Relaxed structures: amorphous As24Ga6Ge6Se64

A learned potential made each cell by melting and quenching, and set its density. DFT then relaxed only the atoms.

A cell of the glass (As19Ga5Ge5Se51), relaxed in r2SCAN-D3:
80
Lattice="13.4103 0 0 0 13.4103 0 0 0 13.4103" pbc="T T T"
Se 4.527 8.901 0.082
As 6.818 5.904 0.527
Ge 5.136 0.129 0.818
Se 13.262 10.611 0.76
As 0.742 5.365 0.918
As 12.063 8.522 0.878
Se 8.714 6.906 1.615
Se 2.834 6.311 1.716
As 8.74 0.247 1.79
Se 3.128 13.122 2.022
Se 6.623 1.453 2.055
Se 9.917 2.048 2.765
Ge 0.727 10.001 2.877
Se 11.254 5.217 3.01
Se 12.846 8.02 3.1
Se 3.038 9.632 3.149
Se 9.145 11.754 3.185
As 3.044 4.755 3.538
As 8.805 5.441 3.529
Se 13.284 2.61 3.782
Se 5.9 11.535 3.956
As 3.549 11.83 4.067
Se 4.964 5.917 4.281
Se 0.077 11.657 4.439
As 12.365 4.407 4.985
Se 1.247 5.879 5.126
As 9.565 2.348 5.18
Se 8.658 7.025 5.244
Se 7.47 1.061 5.292
Ga 9.139 12.605 5.396
As 0.857 1.327 5.613
Se 3.108 2.305 5.664
Se 5.722 4.424 5.987
Se 10.877 0.624 6.209
Se 4.737 9.152 6.407
As 0.653 10.271 6.385
Ga 6.068 11.138 6.367
Se 11.688 10.054 6.649
Se 8.477 10.788 6.833
Ga 7.569 5.692 6.942
Se 2.076 5.811 7.338
As 6.314 1.546 7.497
Se 0.142 2.494 7.597
Ge 2.327 3.44 7.578
Se 5.08 12.921 7.674
Se 11.395 6.593 7.823
Se 1.35 12.088 7.842
Se 8.863 3.9 7.995
As 4.942 7.926 8.452
Se 7.209 7.296 8.678
Ge 11.603 8.774 8.657
Ga 9.401 11.514 9.059
Se 11.158 13.153 9.222
Se 7.943 1.388 9.265
Se 3.694 2.544 9.302
Ga 10.382 5.148 9.433
Se 0.421 8.775 9.558
Ge 0.756 11.107 9.939
Se 5.237 9.746 9.985
Se 7.309 12.55 10.04
Se 9.93 9.458 10.152
Se 11.982 3.648 10.43
As 4.502 4.472 10.555
Se 2.538 5.763 10.633
Se 12.389 12.27 11.013
As 3.364 9.146 11.342
Se 9.57 6.263 11.449
Se 2.499 11.376 11.572
As 7.787 4.756 11.88
Se 4.176 1.226 12.292
Se 8.113 12.819 12.299
As 1.674 3.983 12.421
Se 6.35 7.747 12.457
As 11.251 4.116 12.657
Se 9.103 3.004 12.888
As 4.102 3.532 12.897
Se 0.124 7.11 12.851
Se 12.062 1.764 13.279
Se 6.337 11.648 13.325
Se 0.933 1.82 13.38

A cell of the glass (As19Ga5Ge5Se51), relaxed in r2SCAN-D3:
80
Lattice="13.4103 0 0 0 13.4103 0 0 0 13.4103" pbc="T T T"
Se 6.223 7.898 0.017
Se 10.807 4.804 0.229
As 5.394 13.288 0.183
As 12.558 12.632 0.303
As 8.4 6.981 0.399
As 8.175 2.208 0.771
Se 5.941 3.079 0.842
Se 1.561 12.493 0.83
Ga 1.169 5.781 1.339
Se 11.652 10.692 1.357
Se 3.559 5.759 1.718
Se 12.228 1.046 1.848
Se 13.102 4.263 2.434
Se 7.852 5.715 2.377
Se 5.169 12.728 2.538
As 10.156 5.101 2.584
Se 11.028 7.381 2.644
Ge 0.931 0.367 2.684
Se 2.474 2.137 2.885
Se 0.779 7.748 2.959
Se 4.371 9.482 2.992
Se 8.3 11.052 3.057
Se 8.003 1.836 3.238
As 3.19 7.485 3.35
Ga 10.702 11.133 3.538
As 5.607 1.316 3.815
Ga 0.137 5.694 4.281
Ge 8.399 12.975 4.314
Se 0.895 12.162 4.423
As 10.401 7.732 4.949
Se 10.593 13.143 4.937
Ge 1.925 2.702 5.113
Se 7.322 8.548 5.296
As 5.1 9.416 5.348
Se 11.618 9.711 5.262
Se 2.021 4.989 5.566
Se 6.548 0.099 5.702
Se 13.133 2.08 5.719
Se 3.864 7.319 5.674
Se 6.575 4.593 5.876
Se 12.069 6.354 6.135
As 0.098 13.254 6.425
Se 3.563 1.696 6.469
Ga 7.131 6.724 6.827
Se 2.991 11.58 7.362
As 10.322 4.873 7.455
As 2.106 0.345 7.805
Se 8.163 11.43 7.94
Se 6.37 3.627 8.001
Se 9.139 6.734 8.226
Se 5.289 7.301 8.352
Se 10.378 11.169 8.647
Se 2.54 4.515 9.088
Ge 4.856 5.093 9.151
Se 5.397 0.051 9.433
Se 11.705 4.715 9.384
As 4.213 11.342 9.406
Se 8.424 1.638 9.511
As 11.917 2.296 9.476
Se 1.85 8.228 9.705
As 7.659 12.781 9.883
Se 0.484 11.877 10.36
Se 11.718 8.671 10.919
Ge 0.47 9.608 11.05
Se 2.671 12.413 10.981
Se 10.19 1.719 11.072
Se 8.254 9.34 11.062
As 10.279 10.617 11.054
Se 0.086 2.171 11.248
Ga 1.692 3.953 11.236
Se 5.664 5.167 11.374
As 2.6 7.408 11.836
As 5.146 2.882 11.984
Se 8.807 5.065 12.392
Se 0.634 5.98 12.35
Se 5.261 11.034 12.752
Se 3.007 3.087 13.026
Se 1.748 9.299 13.053
As 7.399 9.99 13.244
Se 7.779 0.036 13.261

A cell of the glass (As19Ga5Ge4Se51), relaxed in r2SCAN-D3:
79
Lattice="13.3612 0 0 0 13.3612 0 0 0 13.3612" pbc="T T T"
Ga 13.085 5.155 0.051
Se 5.805 10.406 0.099
Se 3.685 1.263 0.219
Se 2.661 9.456 0.228
As 5.086 3.181 0.719
Se 13.163 2.92 0.82
Se 6.47 8.185 0.941
Se 9.14 2.479 0.965
Ga 0.448 8.97 0.991
As 3.199 6.553 1.352
Se 0.653 6.626 1.824
As 10.762 1.268 2.228
Se 10.32 8.329 2.213
As 10.364 5.933 2.349
As 1.271 12.234 2.391
Se 4.003 4.527 2.466
Se 7.952 5.422 2.46
Se 13.07 10.446 2.723
Se 9.449 12.683 3.121
Se 5.797 0.575 3.275
Se 3.408 7.895 3.343
As 5.845 8.093 3.314
Se 6.518 10.42 3.63
As 1.8 2.027 3.699
Se 0.064 0.333 3.882
Se 2.98 11.325 3.966
Se 10.612 2.525 4.33
Se 0.783 4.076 4.389
Se 6.95 1.928 4.795
Ge 4.096 13.191 4.783
Ge 9.1 0.794 4.885
As 8.041 5.089 4.886
Se 5.731 5.215 5.632
Se 12.483 7.5 5.665
Se 2.989 1.652 5.777
Se 8.467 7.328 5.858
Se 11.304 5.504 5.958
As 6.724 10.325 6.002
As 11.164 11.633 6.223
As 12.92 3.705 6.421
Se 5.028 8.705 6.413
Se 4.946 12.111 6.817
Se 9.454 13.16 7.016
Se 0.577 10.119 7.057
As 6.529 6.872 7.195
Se 10.272 9.836 7.608
Se 13.012 12.15 7.686
Se 5.927 0.636 7.847
Se 0.984 4.927 7.919
As 12.241 8.511 7.855
Se 8.139 3.808 8.129
Se 6.98 10.842 9.556
Se 10.923 5.76 9.74
Se 3.121 1.74 9.752
As 6.283 3.812 9.782
Ge 12.99 4.562 9.846
As 5.051 0.339 10.101
Se 12.679 2.243 10.053
As 9.496 3.876 10.145
Se 3.265 11.167 10.556
Se 10.626 11.885 10.693
Se 4.441 7.838 10.807
Ge 5.288 10.023 10.908
Se 6.746 1.758 10.985
As 2.336 9.012 11.244
Se 7.69 5.066 11.265
Ga 8.642 10.73 11.317
Se 0.941 5.711 11.438
Se 8.716 8.384 11.581
As 2.555 2.643 11.923
Se 4.207 4.426 12.206
Se 12.447 9.24 12.348
Ga 12.28 1.607 12.368
Se 9.894 0.991 12.614
Se 0.145 12.841 12.568
As 11.519 11.581 12.884
Se 10.664 5.658 13.243
Ga 10.404 8.119 13.177
Se 7.67 11.799 13.29

A cell of the glass (As19Ga5Ge5Se51), relaxed in r2SCAN-D3:
80
Lattice="13.4103 0 0 0 13.4103 0 0 0 13.4103" pbc="T T T"
Se 6.533 12.383 0.158
Se 9.504 1.572 0.293
Se 11.24 6.568 0.384
Se 12.645 3.317 0.743
Se 5.166 6.336 0.695
Se 1.627 11.456 0.673
As 5.335 8.726 0.843
As 1.628 3.835 0.907
Ga 9.431 8.177 0.885
As 10.961 0.018 1.468
As 9.731 4.957 1.565
Se 9.73 10.376 1.658
As 12.986 1.373 2.023
As 3.556 11.259 2.176
Se 1.592 5.773 2.261
As 7.17 13.258 2.34
Ga 12.743 6.568 2.4
Se 3.575 8.874 2.519
Se 13.318 8.857 2.473
Se 8.386 6.752 2.597
Se 5.196 1.183 2.966
Ge 11.42 9.961 3.284
Se 12.844 11.877 3.56
Se 8.302 3.2 3.784
Se 6.623 11.496 3.947
Se 11.675 5.487 4.208
Se 12.439 2.136 4.347
Se 2.601 2.673 4.284
Se 5.213 5.362 4.319
Se 2.7 11.936 4.332
Ga 9.915 7.003 4.598
Ge 4.843 12.917 4.615
Ga 10.03 2.29 5.168
Se 9.813 13.29 5.215
Se 10.517 9.217 5.302
Ge 7.263 4.629 5.369
As 12.178 13.268 5.41
Se 3.791 3.94 5.654
Se 1.909 8.102 5.821
Se 8.461 6.352 6.383
As 4.14 8.711 6.382
As 6.982 1.199 6.809
Se 4.818 0.163 6.876
Se 10.135 3.372 7.291
Se 6.422 3.493 7.307
Se 4.928 6.606 7.448
As 9.058 11.182 7.856
Se 13.398 3.132 8.103
As 1.23 8.772 8.057
As 11.462 1.707 8.415
Se 3.461 9.752 8.454
Se 1.478 12.966 8.587
Se 8.58 9.02 8.862
Se 7.622 0.907 9.118
Se 3.624 2.967 9.107
Se 1.41 6.621 9.094
Se 11.146 11.445 9.064
Ge 1.59 1.836 9.187
Se 11.524 7.671 9.439
Se 7.391 12 9.377
Se 4.957 7.371 9.687
Se 6.204 5.454 10.424
As 10.367 9.516 10.412
Se 11.092 2.43 10.676
Se 4.38 12.868 10.837
As 13.376 7.253 10.92
As 2.018 12.558 10.935
Se 0.573 9.613 11.215
Ga 3.376 3.048 11.492
As 10.106 0.458 11.634
Se 1.333 1.458 11.597
Se 2.007 4.876 12.186
Se 8.026 8.32 12.349
Se 4.097 9.41 12.254
Ge 6.952 6.23 12.557
Se 5.255 2.468 12.815
Se 11.911 12.675 12.787
Se 8.327 4.392 13.074
As 4.498 0.203 13.156
As 1.898 9.184 13.232

A cell of the glass (As20Ga4Ge5Se52), relaxed in r2SCAN-D3:
81
Lattice="13.4739 0 0 0 13.4739 0 0 0 13.4739" pbc="T T T"
Ga 7.966 7.854 0.104
Se 4.086 12.3 0.119
Se 0.403 8.427 0.526
Se 7.836 12.704 0.533
Se 6.245 9.104 1.244
As 12.56 1.24 1.327
Se 8.371 5.8 1.344
Se 1.492 1.338 1.609
Se 11.989 5.024 1.792
Se 12.277 12.391 1.884
Se 3.618 5.137 1.955
Se 5.632 1.859 2.154
Se 3.426 7.428 2.467
As 1.036 7.333 2.576
As 7.081 13.406 2.712
Se 9.122 1.182 2.899
Ga 10.177 6.028 3.011
Se 10.502 8.351 3.438
Se 6.647 3.29 3.711
Se 3.175 12.359 3.736
As 1.557 0.674 3.887
Se 2.833 4.146 3.915
Se 0.752 9.334 3.865
As 13.073 12.562 4.103
Se 9.368 11.361 4.348
Se 5.857 9.463 4.552
As 7.153 7.444 4.735
Ge 9.7 0.138 4.945
Se 9.427 4.694 4.855
Ge 12.321 8.438 4.94
Ge 4.896 4.09 5.06
Se 11.916 0.897 5.24
Se 12.919 6.075 5.304
Se 5.867 5.961 6.175
As 3.211 12.398 6.165
Ga 9.522 10.133 6.392
As 10.398 6.057 6.507
Se 5.577 12.303 6.58
Se 8.427 1.132 6.696
Se 8.266 8.02 6.788
Se 2.952 10.084 6.786
Se 4.314 2.681 6.914
Se 11.849 9.654 6.867
As 5.395 9.917 6.857
Se 2.862 6.352 7.058
Ge 0.582 5.931 7.419
Se 0.726 3.607 7.832
Se 10.507 4.308 8.124
Se 8.413 11.177 8.238
As 3.037 4.258 8.292
As 9.52 13.293 8.388
Se 6.71 4.129 9.016
Se 13.302 7.201 9.186
Se 0.296 13.189 9.277
Se 2.594 13.388 9.352
Se 6.105 0.49 9.777
Ga 11.44 5.781 9.752
As 0.211 10.777 9.773
As 4.745 10.552 9.869
Se 3.557 8.536 10.077
As 5.246 2.686 10.249
Se 9.709 7.423 10.19
Se 8.379 0.645 10.339
Se 11.45 10.89 10.634
As 7.888 4.585 11.069
Se 6.726 10.542 11.186
As 11.262 2.387 11.388
As 3.271 11.982 11.353
Se 12.517 4.462 11.521
Se 6.847 6.902 11.503
As 11.193 8.646 11.632
Se 1.231 11.055 11.973
Se 6.453 3.142 12.304
Se 12.76 0.834 12.436
Se 4.809 6.085 12.46
Se 1.481 6.957 12.544
As 3.565 8.156 12.492
Se 9.789 2.879 13.228
Se 9.648 9.51 13.216
As 10.571 5.176 13.38
Ge 6.198 11.097 13.433

A cell of the glass (As19Ga5Ge5Se51), relaxed in r2SCAN-D3:
80
Lattice="13.4103 0 0 0 13.4103 0 0 0 13.4103" pbc="T T T"
Se 1.623 4.678 0.274
Se 9.74 11.162 0.342
As 12.69 5.05 0.443
Se 6.533 13.116 0.722
Se 0.213 0.227 0.809
Se 3.27 11.34 0.78
Se 9.397 4.17 0.949
As 6.965 4.357 1.232
Se 10.417 7.555 1.168
As 6.973 6.821 1.395
As 12.799 7.386 1.47
Se 4.596 6.751 1.813
Se 9.918 1.242 2.016
Ge 1.575 12.313 2.175
Se 2.078 8.836 2.521
Ga 12.283 1.051 2.612
As 2.088 2.356 2.868
Se 0.401 10.408 3.075
Se 13.289 3.093 3.443
Se 7.074 4.239 3.643
As 10.279 7.136 3.555
Se 12.659 6.779 3.775
As 4.607 10.748 3.845
Se 2.305 0.197 4.054
As 5.303 2.617 4.115
Se 10.178 9.448 4.086
Ge 9.753 0.383 4.215
As 4.924 7.166 4.195
Se 6.337 9.119 4.152
Se 8.171 11.976 4.159
Se 5.909 12.768 4.376
Se 3.195 3.738 4.546
Se 11.903 12.866 4.459
As 2.651 8.179 4.82
Se 9.585 2.218 5.788
Se 3.334 10.183 5.855
Se 7.92 7.108 6.052
Se 6.139 2.447 6.372
Ga 9.741 8.87 6.357
As 11.646 1.792 6.943
As 9.624 5.501 7.144
Se 11.299 7.178 7.084
As 4.534 0.858 7.307
Se 9.211 10.858 7.462
Se 5.744 12.186 7.512
Se 4.843 5.861 7.863
Se 13.371 12.184 7.855
Se 11.925 3.922 8.114
Ge 6.849 7.024 8.182
Se 12.37 10.128 8.432
Se 10.72 0.639 9.001
Se 0.676 8.588 9.009
Se 8.722 2.031 9.221
Se 6.261 9.012 9.25
Se 8.512 5.783 9.307
Ga 8.468 9.954 9.506
Se 4.956 1.258 9.661
Se 1.13 1.595 9.725
Se 2.294 5.263 9.924
As 4.008 6.94 9.889
As 5.323 12.306 9.877
Ga 12.325 2.402 9.966
As 0.317 12.806 10.181
Se 2.373 11.73 10.634
Se 7.853 12.124 10.609
Se 9.966 8.768 10.896
Ga 1.147 9.665 11.073
Se 8.237 2.023 11.487
As 10.912 10.877 11.577
Se 5.292 5.956 11.747
Se 12.469 6.267 11.746
Ge 1.423 6.227 11.882
As 9.723 3.866 11.967
Se 11.724 2.555 12.282
As 7.026 7.51 12.383
Se 2.522 8.222 12.444
Se 12.841 10.104 12.71
Ge 7.564 11.348 12.87
Se 5.975 9.588 13.169
Se 4.372 13.19 13.218
